Relaxed point defects in Cu2ZnGeTe2S2 (P1)

Each is one defect in a periodic cell, named by the atoms that it adds and removes. Nearby atoms may have rearranged, and its site needn't be the most stable one. Unless it was free, the lattice is the bulk crystal's, which may come from another functional.

One S vacancy (Cu16Ge8S15Te16Zn8), relaxed in r2SCAN:
63
Lattice="-0.0014 11.3298 0.0391 -5.7332 -0.1629 -11.2085 -22.7925 5.3347 -22.3449" pbc="T T T"
Te -27.637 10.282 -32.076
Te -27.769 15.906 -32.073
Zn -26.212 12.019 -30.692
Te -24.751 10.294 -29.382
Te -24.821 4.587 -29.326
Ge -23.2 6.132 -27.957
Ge -23.187 11.788 -27.922
S -21.972 4.716 -26.604
S -21.967 10.376 -26.573
Te -24.866 13.17 -26.489
Te -24.883 7.448 -26.438
Cu -20.577 5.804 -25.161
Cu -20.544 11.474 -25.168
Zn -23.415 9.228 -25.131
Zn -23.4 14.868 -25.112
Te -21.942 7.52 -23.794
Te -21.949 13.151 -23.782
S -19.171 4.745 -23.717
S -19.142 10.428 -23.721
Cu -17.925 6.155 -22.398
Ge -20.346 9.021 -22.39
Cu -17.957 11.858 -22.355
Ge -20.391 14.653 -22.342
S -18.964 7.714 -21.062
S -19.084 13.316 -20.979
Te -16.337 4.755 -20.91
Te -16.311 10.45 -20.925
Zn -20.14 6.165 -19.95
Zn -14.838 6.46 -19.566
Cu -17.62 8.766 -19.531
Zn -14.817 12.069 -19.485
Cu -17.714 14.406 -19.502
Te -13.436 4.758 -18.145
S -16.242 7.679 -18.109
Te -13.336 10.502 -18.087
S -16.27 13.335 -18.102
Ge -11.832 6.304 -16.771
Cu -15.109 3.372 -16.704
Cu -15.071 9.129 -16.744
S -10.619 10.547 -15.376
Te -13.424 13.247 -15.365
S -10.646 4.939 -15.336
Te -13.491 7.664 -15.304
Zn -12.129 3.652 -14.009
Cu -9.136 5.981 -13.977
Zn -12.002 9.385 -13.968
Cu -9.216 11.568 -13.932
Te -10.569 2.021 -12.675
Te -10.522 7.68 -12.617
S -7.747 4.919 -12.515
S -7.753 10.558 -12.513
Cu -6.568 0.677 -11.226
Ge -9.024 3.505 -11.218
Cu -6.547 6.337 -11.156
Ge -8.965 9.156 -11.145
S -7.767 2.099 -9.89
S -7.676 7.804 -9.788
Cu -6.654 3.601 -8.751
Cu -6.361 8.939 -8.3
S -4.884 7.85 -6.939
Ge -5.757 12.314 -5.733
Cu -3.779 9.259 -5.513
Cu -3.297 4.04 -5.136
